Relaxed structures from a DFT study of As on Mo's site at the top of the slip by 1/2[1-11] on (110) in Mo (Im-3m)

They can include metastable forms and reference structures, such as a clean host or a free molecule. Learned potentials proposed many of the starting structures, and made any amorphous part.

A guest at one site (AsMo119), relaxed in r2SCAN with the slip held:
120
Lattice="7.2765 -5.1453 0 1.8191 10.2905 0 0.4548 -1.2863 22.4573" pbc="T T T"
Mo 5.456 -3.859 1.027
Mo 1.819 -1.286 1.028
Mo 4.549 -1.288 1.029
Mo 7.276 -1.287 1.026
Mo 0.91 1.287 1.029
Mo 3.638 1.286 1.028
Mo 6.366 1.287 1.03
Mo 2.729 3.859 1.028
Mo 5.457 3.859 1.025
Mo 8.187 3.859 1.028
Mo 1.819 6.433 1.023
Mo 4.548 6.431 1.032
Mo 7.278 -5.145 3.256
Mo 3.639 -2.57 3.26
Mo 6.366 -2.572 3.26
Mo 2.73 -0.001 3.26
Mo 5.457 -0.001 3.259
Mo 8.186 -0.002 3.26
Mo 1.818 2.574 3.256
Mo 4.545 2.572 3.26
Mo 7.276 2.571 3.253
Mo 3.638 5.148 3.254
Mo 6.37 5.144 3.26
Mo 2.727 7.719 3.261
Mo 5.458 -3.863 5.488
Mo 1.821 -1.288 5.486
Mo 4.549 -1.286 5.508
Mo 7.273 -1.285 5.486
Mo 0.91 1.286 5.488
Mo 3.638 1.289 5.487
Mo 6.366 1.289 5.486
Mo 2.729 3.859 5.486
Mo 5.457 3.859 5.49
Mo 8.186 3.859 5.487
Mo 1.819 6.432 5.487
Mo 4.549 6.429 5.487
Mo 7.285 -5.16 7.711
Mo 3.642 -2.583 7.711
Mo 6.367 -2.572 7.719
Mo 2.731 0 7.717
Mo 5.456 0.008 7.71
Mo 8.178 0.007 7.708
Mo 1.81 2.586 7.71
Mo 4.551 2.573 7.713
Mo 7.279 2.574 7.71
Mo 3.634 5.145 7.71
Mo 6.364 5.145 7.714
Mo 2.736 7.712 7.709
Mo 5.47 -3.862 9.936
Mo 1.827 -1.331 9.927
Mo 4.548 -1.289 9.922
Mo 7.269 -1.242 9.927
As 0.914 1.289 9.879
Mo 3.631 1.284 9.931
Mo 6.379 1.287 9.925
Mo 8.186 3.836 9.933
Mo 2.726 3.881 9.932
Mo 5.455 3.863 9.939
Mo 1.818 6.431 9.947
Mo 4.532 6.434 9.928
Mo 6.853 -3.803 12.274
Mo 5.912 -1.276 12.349
Mo 2.237 1.236 12.275
Mo 4.988 1.302 12.346
Mo 5.929 6.415 12.345
Mo 3.182 -1.291 12.351
Mo 7.715 1.28 12.359
Mo 1.388 3.916 12.39
Mo 4.093 3.854 12.364
Mo 6.825 3.858 12.365
Mo 3.202 6.436 12.359
Mo 2.249 8.947 12.389
Mo 5.017 -2.583 14.555
Mo 7.732 -2.578 14.556
Mo 1.363 0.006 14.558
Mo 4.079 0.01 14.554
Mo 6.81 0.005 14.58
Mo 3.176 2.572 14.561
Mo 5.911 2.574 14.577
Mo 8.645 2.569 14.578
Mo 2.272 5.149 14.577
Mo 5.002 5.144 14.577
Mo 7.739 5.146 14.559
Mo 4.104 7.713 14.577
Mo 6.824 -3.858 16.788
Mo 3.188 -1.285 16.788
Mo 5.906 -1.287 16.786
Mo 2.271 1.287 16.787
Mo 4.997 1.29 16.795
Mo 7.729 1.284 16.799
Mo 1.364 3.857 16.791
Mo 4.093 3.86 16.797
Mo 6.825 3.858 16.797
Mo 3.185 6.433 16.8
Mo 5.917 6.427 16.794
Mo 2.275 9.006 16.79
Mo 5.004 -2.572 19.024
Mo 7.729 -2.573 19.021
Mo 1.366 -0.001 19.024
Mo 4.093 -0.001 19.022
Mo 6.823 -0.001 19.022
Mo 3.182 2.574 19.026
Mo 5.91 2.573 19.024
Mo 8.641 2.572 19.028
Mo 2.274 5.146 19.027
Mo 5.005 5.146 19.027
Mo 7.732 5.145 19.024
Mo 4.092 7.719 19.021
Mo 6.823 -3.858 21.253
Mo 3.184 -1.287 21.254
Mo 5.911 -1.286 21.252
Mo 2.273 1.286 21.253
Mo 5.004 1.286 21.254
Mo 7.73 1.288 21.253
Mo 1.363 3.858 21.255
Mo 4.092 3.858 21.254
Mo 6.822 3.859 21.256
Mo 3.186 6.431 21.256
Mo 5.912 6.433 21.252
Mo 2.274 9.005 21.253

A guest at one site (AsMo119), relaxed in r2SCAN with the slip held:
120
Lattice="7.2765 -5.1453 0 1.8191 10.2905 0 0.4548 -1.2863 22.4573" pbc="T T T"
Mo 5.455 -3.859 1.029
Mo 1.821 -1.287 1.028
Mo 4.547 -1.289 1.028
Mo 7.279 -1.289 1.03
Mo 0.909 1.286 1.029
Mo 3.635 1.287 1.031
Mo 6.365 1.284 1.023
Mo 2.73 3.862 1.022
Mo 5.461 3.857 1.029
Mo 8.186 3.859 1.029
Mo 1.817 6.435 1.032
Mo 4.548 6.434 1.028
Mo 7.277 -5.146 3.251
Mo 3.638 -2.572 3.277
Mo 6.364 -2.572 3.254
Mo 2.731 -0.001 3.252
Mo 5.461 0.004 3.255
Mo 8.185 -0.001 3.256
Mo 1.817 2.57 3.262
Mo 4.547 2.573 3.257
Mo 7.278 2.577 3.261
Mo 3.636 5.142 3.255
Mo 6.364 5.146 3.253
Mo 2.731 7.716 3.254
Mo 5.462 -3.86 5.493
Mo 1.815 -1.285 5.494
Mo 4.549 -1.283 5.484
Mo 7.273 -1.28 5.484
Mo 0.917 1.293 5.463
Mo 3.644 1.282 5.485
Mo 6.362 1.281 5.481
Mo 2.733 3.864 5.481
Mo 5.451 3.863 5.485
Mo 8.18 3.852 5.465
Mo 1.822 6.425 5.483
Mo 4.546 6.429 5.485
As 7.278 -5.144 7.716
Mo 3.638 -2.574 7.708
Mo 6.357 -2.55 7.701
Mo 2.745 0.001 7.704
Mo 5.464 0.007 7.709
Mo 8.187 0 7.709
Mo 1.818 2.583 7.698
Mo 4.547 2.573 7.706
Mo 7.278 2.563 7.698
Mo 3.631 5.138 7.711
Mo 6.351 5.143 7.704
Mo 2.737 7.696 7.702
Mo 5.439 -3.891 9.911
Mo 1.835 -1.258 9.911
Mo 4.545 -1.3 9.934
Mo 7.266 -1.288 9.921
Mo 0.894 1.32 9.935
Mo 3.64 1.287 9.918
Mo 6.362 1.294 9.933
Mo 8.206 3.837 9.939
Mo 2.736 3.853 9.938
Mo 5.455 3.851 9.92
Mo 1.826 6.433 9.922
Mo 4.55 6.442 9.935
Mo 3.156 -1.294 12.339
Mo 2.272 1.285 12.347
Mo 6.825 3.859 12.345
Mo 5.941 6.446 12.341
Mo 6.835 -3.863 12.35
Mo 5.914 -1.272 12.353
Mo 4.998 1.275 12.351
Mo 7.733 1.286 12.355
Mo 1.361 3.855 12.353
Mo 4.099 3.873 12.355
Mo 3.181 6.419 12.352
Mo 2.258 9.003 12.357
Mo 5.001 -2.571 14.569
Mo 7.731 -2.573 14.571
Mo 1.367 -0.003 14.57
Mo 4.092 0.001 14.575
Mo 6.823 0.002 14.574
Mo 3.183 2.57 14.572
Mo 5.912 2.575 14.573
Mo 8.643 2.573 14.571
Mo 2.273 5.143 14.576
Mo 5.001 5.143 14.573
Mo 7.728 5.15 14.573
Mo 4.095 7.714 14.573
Mo 6.821 -3.86 16.793
Mo 3.183 -1.287 16.794
Mo 5.913 -1.286 16.797
Mo 2.274 1.288 16.797
Mo 5.002 1.286 16.796
Mo 7.731 1.286 16.797
Mo 1.365 3.857 16.795
Mo 4.095 3.859 16.797
Mo 6.822 3.857 16.793
Mo 3.183 6.432 16.795
Mo 5.911 6.434 16.797
Mo 2.274 9.005 16.796
Mo 5.002 -2.572 19.025
Mo 7.731 -2.571 19.029
Mo 1.364 -0.002 19.025
Mo 4.094 0.001 19.027
Mo 6.823 0 19.024
Mo 3.182 2.571 19.025
Mo 5.911 2.574 19.029
Mo 8.639 2.572 19.026
Mo 2.275 5.144 19.028
Mo 5.002 5.144 19.024
Mo 7.732 5.147 19.026
Mo 4.092 7.718 19.028
Mo 5.003 1.285 21.249
Mo 1.363 3.858 21.249
Mo 6.821 -3.86 21.255
Mo 3.183 -1.287 21.255
Mo 5.913 -1.286 21.258
Mo 2.274 1.287 21.255
Mo 7.732 1.287 21.255
Mo 4.093 3.86 21.259
Mo 6.821 3.859 21.255
Mo 3.183 6.431 21.254
Mo 5.913 6.432 21.257
Mo 2.274 9.006 21.256

A guest at one site (AsMo119), relaxed in r2SCAN with the slip held:
120
Lattice="7.2765 -5.1453 0 1.8191 10.2905 0 0.4548 -1.2863 22.4573" pbc="T T T"
Mo 5.454 -3.858 1.023
Mo 1.821 -1.287 1.025
Mo 4.548 -1.286 1.049
Mo 7.274 -1.285 1.026
Mo 0.911 1.286 1.023
Mo 3.642 1.286 1.023
Mo 6.371 1.289 1.028
Mo 2.727 3.855 1.032
Mo 5.457 3.86 1.027
Mo 8.188 3.863 1.033
Mo 1.818 6.432 1.028
Mo 4.546 6.428 1.029
Mo 7.268 -5.154 3.235
Mo 1.826 2.581 3.237
Mo 3.635 -2.574 3.253
Mo 6.376 -2.578 3.263
Mo 2.722 0.004 3.261
Mo 5.461 0.002 3.253
Mo 8.183 0.005 3.257
Mo 4.555 2.57 3.255
Mo 7.271 2.569 3.253
Mo 6.36 5.148 3.256
Mo 3.643 5.151 3.253
Mo 2.733 7.713 3.257
Mo 5.434 -3.858 5.48
Mo 1.827 -1.3 5.482
Mo 4.549 -1.287 5.483
Mo 7.269 -1.27 5.485
As 0.909 1.286 5.48
Mo 3.661 1.285 5.48
Mo 6.373 1.293 5.481
Mo 2.731 3.859 5.483
Mo 5.457 3.859 5.486
Mo 8.184 3.857 5.484
Mo 1.819 6.431 5.481
Mo 4.542 6.425 5.482
Mo 7.268 -5.148 7.724
Mo 3.634 -2.574 7.702
Mo 6.379 -2.584 7.695
Mo 2.719 0.011 7.696
Mo 5.461 0.001 7.703
Mo 8.179 0.004 7.701
Mo 1.827 2.576 7.725
Mo 4.557 2.568 7.704
Mo 7.275 2.568 7.706
Mo 3.638 5.151 7.707
Mo 6.357 5.151 7.703
Mo 2.735 7.713 7.7
Mo 5.451 -3.856 9.939
Mo 1.824 -1.281 9.924
Mo 4.549 -1.289 9.885
Mo 7.272 -1.29 9.926
Mo 0.911 1.283 9.937
Mo 3.648 1.278 9.939
Mo 6.368 1.286 9.927
Mo 2.726 3.857 9.907
Mo 5.455 3.862 9.92
Mo 8.187 3.863 9.905
Mo 1.817 6.434 9.927
Mo 4.546 6.432 9.928
Mo 3.19 -1.282 12.348
Mo 5.901 -1.289 12.346
Mo 1.362 3.862 12.343
Mo 4.093 3.852 12.345
Mo 6.828 3.862 12.345
Mo 2.277 9.002 12.341
Mo 6.82 -3.856 12.361
Mo 2.274 1.289 12.356
Mo 5.005 1.296 12.364
Mo 7.731 1.281 12.357
Mo 3.184 6.433 12.358
Mo 5.909 6.421 12.362
Mo 5.002 -2.571 14.575
Mo 7.731 -2.573 14.571
Mo 1.365 0 14.575
Mo 4.092 -0.001 14.572
Mo 6.823 -0.003 14.576
Mo 3.182 2.575 14.577
Mo 5.913 2.573 14.574
Mo 8.639 2.573 14.574
Mo 2.276 5.144 14.573
Mo 5.004 5.145 14.577
Mo 7.733 5.144 14.573
Mo 4.092 7.72 14.571
Mo 6.822 -3.858 16.797
Mo 3.183 -1.287 16.798
Mo 5.912 -1.286 16.795
Mo 2.273 1.286 16.797
Mo 5.005 1.287 16.798
Mo 7.733 1.287 16.794
Mo 1.364 3.86 16.799
Mo 4.092 3.857 16.794
Mo 6.821 3.859 16.8
Mo 3.184 6.431 16.798
Mo 5.911 6.431 16.795
Mo 2.274 9.005 16.795
Mo 5.003 -2.572 19.03
Mo 7.731 -2.572 19.027
Mo 1.364 0 19.029
Mo 4.093 -0.001 19.028
Mo 6.822 0 19.031
Mo 3.184 2.572 19.028
Mo 5.912 2.573 19.022
Mo 8.641 2.573 19.029
Mo 2.274 5.146 19.021
Mo 5.002 5.146 19.031
Mo 7.731 5.145 19.027
Mo 4.093 7.718 19.028
Mo 7.729 1.284 21.249
Mo 6.821 -3.859 21.258
Mo 3.185 -1.286 21.257
Mo 5.911 -1.29 21.256
Mo 2.273 1.287 21.257
Mo 5 1.286 21.259
Mo 1.366 3.857 21.259
Mo 4.094 3.861 21.25
Mo 6.825 3.858 21.259
Mo 3.182 6.434 21.26
Mo 5.912 6.435 21.256
Mo 2.274 9.004 21.257

A guest at one site (AsMo119), relaxed in r2SCAN with the slip held:
120
Lattice="7.2765 -5.1453 0 1.8191 10.2905 0 0.4548 -1.2863 22.4573" pbc="T T T"
Mo 5.465 -3.865 1.036
Mo 1.812 -1.281 1.036
Mo 4.55 -1.284 1.027
Mo 7.272 -1.281 1.029
Mo 0.916 1.296 1.009
Mo 3.644 1.284 1.027
Mo 6.362 1.281 1.024
Mo 2.734 3.865 1.024
Mo 5.451 3.861 1.027
Mo 8.181 3.85 1.01
Mo 1.823 6.426 1.028
Mo 4.546 6.43 1.027
As 7.276 -5.146 3.259
Mo 3.638 -2.573 3.254
Mo 6.361 -2.557 3.254
Mo 2.749 -0.001 3.251
Mo 5.462 0.007 3.254
Mo 8.186 0 3.252
Mo 1.822 2.576 3.254
Mo 4.548 2.573 3.253
Mo 7.274 2.57 3.253
Mo 3.632 5.138 3.254
Mo 6.346 5.147 3.25
Mo 2.736 7.701 3.254
Mo 5.465 -3.862 5.475
Mo 1.811 -1.282 5.474
Mo 4.552 -1.285 5.482
Mo 7.272 -1.281 5.479
Mo 0.918 1.295 5.497
Mo 3.643 1.284 5.48
Mo 6.363 1.28 5.483
Mo 2.733 3.865 5.483
Mo 5.452 3.861 5.481
Mo 8.178 3.85 5.496
Mo 1.823 6.427 5.479
Mo 4.545 6.43 5.482
Mo 7.277 -5.145 7.707
Mo 3.639 -2.573 7.68
Mo 6.367 -2.572 7.706
Mo 2.733 -0.001 7.706
Mo 5.457 0.002 7.701
Mo 8.186 0.001 7.703
Mo 1.817 2.571 7.697
Mo 4.548 2.573 7.704
Mo 7.279 2.574 7.697
Mo 3.636 5.142 7.701
Mo 6.363 5.146 7.706
Mo 2.73 7.717 7.705
Mo 5.455 -3.856 9.92
Mo 1.821 -1.291 9.918
Mo 4.549 -1.292 9.923
Mo 7.277 -1.285 9.918
Mo 0.907 1.288 9.921
Mo 3.63 1.29 9.919
Mo 6.364 1.289 9.936
Mo 2.732 3.861 9.934
Mo 5.464 3.856 9.917
Mo 8.189 3.854 9.921
Mo 1.818 6.431 9.919
Mo 4.548 6.436 9.923
Mo 3.181 -1.289 12.349
Mo 6.816 3.861 12.349
Mo 3.18 6.43 12.349
Mo 6.824 -3.861 12.351
Mo 5.914 -1.284 12.353
Mo 2.28 1.284 12.354
Mo 5.007 1.277 12.356
Mo 7.734 1.289 12.363
Mo 1.363 3.854 12.358
Mo 4.09 3.865 12.358
Mo 5.912 6.436 12.352
Mo 2.271 9.011 12.353
Mo 5.003 -2.572 14.572
Mo 7.732 -2.572 14.578
Mo 1.365 -0.002 14.574
Mo 4.094 0 14.577
Mo 6.823 0 14.574
Mo 3.184 2.571 14.574
Mo 5.91 2.575 14.58
Mo 8.639 2.574 14.574
Mo 2.275 5.145 14.58
Mo 5.003 5.145 14.572
Mo 7.731 5.147 14.576
Mo 4.092 7.717 14.575
Mo 6.821 -3.86 16.797
Mo 3.183 -1.287 16.797
Mo 5.913 -1.286 16.802
Mo 2.274 1.286 16.798
Mo 5.003 1.285 16.792
Mo 7.732 1.288 16.799
Mo 1.365 3.857 16.791
Mo 4.093 3.86 16.802
Mo 6.821 3.859 16.796
Mo 3.183 6.432 16.797
Mo 5.912 6.433 16.8
Mo 2.274 9.005 16.799
Mo 5.001 -2.576 19.028
Mo 7.733 -2.575 19.032
Mo 1.364 -0.001 19.03
Mo 4.091 0.001 19.032
Mo 6.82 -0.002 19.023
Mo 3.184 2.575 19.023
Mo 5.915 2.573 19.032
Mo 8.641 2.573 19.03
Mo 2.273 5.149 19.033
Mo 5.003 5.147 19.029
Mo 7.73 5.146 19.03
Mo 4.095 7.717 19.03
Mo 6.819 -3.857 21.254
Mo 3.186 -1.288 21.252
Mo 5.915 -1.283 21.258
Mo 2.272 1.283 21.261
Mo 5.002 1.286 21.256
Mo 7.734 1.289 21.261
Mo 1.364 3.859 21.256
Mo 4.09 3.856 21.257
Mo 6.819 3.86 21.253
Mo 3.185 6.429 21.254
Mo 5.912 6.431 21.278
Mo 2.274 9.005 21.251

A guest at one site (AsMo119), relaxed in r2SCAN with the slip held:
120
Lattice="7.2765 -5.1453 0 1.8191 10.2905 0 0.4548 -1.2863 22.4573" pbc="T T T"
Mo 5.437 -3.859 1.025
Mo 1.826 -1.304 1.025
Mo 4.548 -1.287 1.026
Mo 7.268 -1.266 1.027
As 0.911 1.288 1.021
Mo 3.659 1.286 1.024
Mo 6.371 1.293 1.025
Mo 2.73 3.861 1.026
Mo 5.456 3.859 1.026
Mo 8.185 3.854 1.026
Mo 1.819 6.431 1.025
Mo 4.544 6.425 1.026
Mo 6.374 -2.576 3.244
Mo 2.72 0.005 3.243
Mo 2.734 7.712 3.249
Mo 7.268 -5.154 3.268
Mo 3.636 -2.575 3.252
Mo 5.459 0.002 3.253
Mo 8.182 0.005 3.251
Mo 1.826 2.582 3.266
Mo 4.554 2.57 3.251
Mo 7.273 2.567 3.254
Mo 6.362 5.147 3.251
Mo 3.642 5.151 3.254
Mo 5.455 -3.858 5.484
Mo 1.82 -1.287 5.482
Mo 4.547 -1.286 5.459
Mo 7.276 -1.284 5.483
Mo 0.909 1.286 5.484
Mo 3.64 1.285 5.483
Mo 6.369 1.29 5.48
Mo 2.726 3.856 5.476
Mo 5.457 3.859 5.481
Mo 8.19 3.861 5.475
Mo 1.819 6.432 5.481
Mo 4.546 6.427 5.479
Mo 7.277 -5.146 7.702
Mo 3.639 -2.569 7.701
Mo 6.366 -2.572 7.701
Mo 2.729 0 7.7
Mo 5.456 -0.002 7.702
Mo 8.187 -0.004 7.698
Mo 1.819 2.573 7.703
Mo 4.544 2.575 7.698
Mo 7.274 2.571 7.709
Mo 3.64 5.148 7.71
Mo 6.371 5.144 7.698
Mo 2.728 7.719 7.699
Mo 5.458 -3.858 9.921
Mo 1.82 -1.287 9.923
Mo 4.547 -1.287 9.918
Mo 7.277 -1.28 9.924
Mo 0.909 1.284 9.922
Mo 3.639 1.287 9.924
Mo 6.365 1.289 9.916
Mo 2.726 3.855 9.925
Mo 5.459 3.862 9.934
Mo 8.186 3.858 9.925
Mo 1.819 6.434 9.934
Mo 4.549 6.425 9.918
Mo 5.91 6.43 12.349
Mo 6.822 -3.858 12.354
Mo 3.184 -1.286 12.354
Mo 5.913 -1.289 12.35
Mo 2.273 1.289 12.355
Mo 5.005 1.286 12.354
Mo 7.733 1.284 12.355
Mo 1.364 3.858 12.361
Mo 4.092 3.858 12.355
Mo 6.822 3.859 12.363
Mo 3.183 6.434 12.362
Mo 2.273 9.006 12.355
Mo 5.003 -2.573 14.579
Mo 7.73 -2.573 14.577
Mo 1.363 0 14.577
Mo 4.094 0 14.574
Mo 6.821 0.001 14.579
Mo 3.183 2.572 14.577
Mo 5.912 2.572 14.571
Mo 8.641 2.573 14.58
Mo 2.275 5.145 14.571
Mo 5.003 5.146 14.581
Mo 7.73 5.145 14.576
Mo 4.094 7.718 14.575
Mo 6.82 -3.859 16.801
Mo 3.185 -1.286 16.8
Mo 5.91 -1.288 16.799
Mo 2.274 1.286 16.799
Mo 5 1.287 16.802
Mo 7.73 1.283 16.793
Mo 1.365 3.856 16.802
Mo 4.094 3.861 16.794
Mo 6.824 3.858 16.802
Mo 3.183 6.434 16.803
Mo 5.913 6.434 16.799
Mo 2.274 9.005 16.8
Mo 5.003 -2.573 19.05
Mo 7.729 -2.57 19.027
Mo 1.365 0 19.025
Mo 4.095 -0.002 19.025
Mo 6.825 0.004 19.03
Mo 3.18 2.569 19.032
Mo 5.912 2.573 19.028
Mo 8.645 2.577 19.034
Mo 2.273 5.145 19.03
Mo 5 5.141 19.031
Mo 7.729 5.147 19.026
Mo 4.094 7.715 19.027
Mo 2.28 1.297 21.239
Mo 2.266 8.993 21.239
Mo 6.829 -3.864 21.264
Mo 3.178 -1.282 21.262
Mo 5.914 -1.284 21.254
Mo 5.007 1.285 21.256
Mo 7.726 1.281 21.254
Mo 1.361 3.864 21.257
Mo 4.097 3.865 21.253
Mo 6.817 3.861 21.257
Mo 3.188 6.427 21.256
Mo 5.91 6.43 21.255
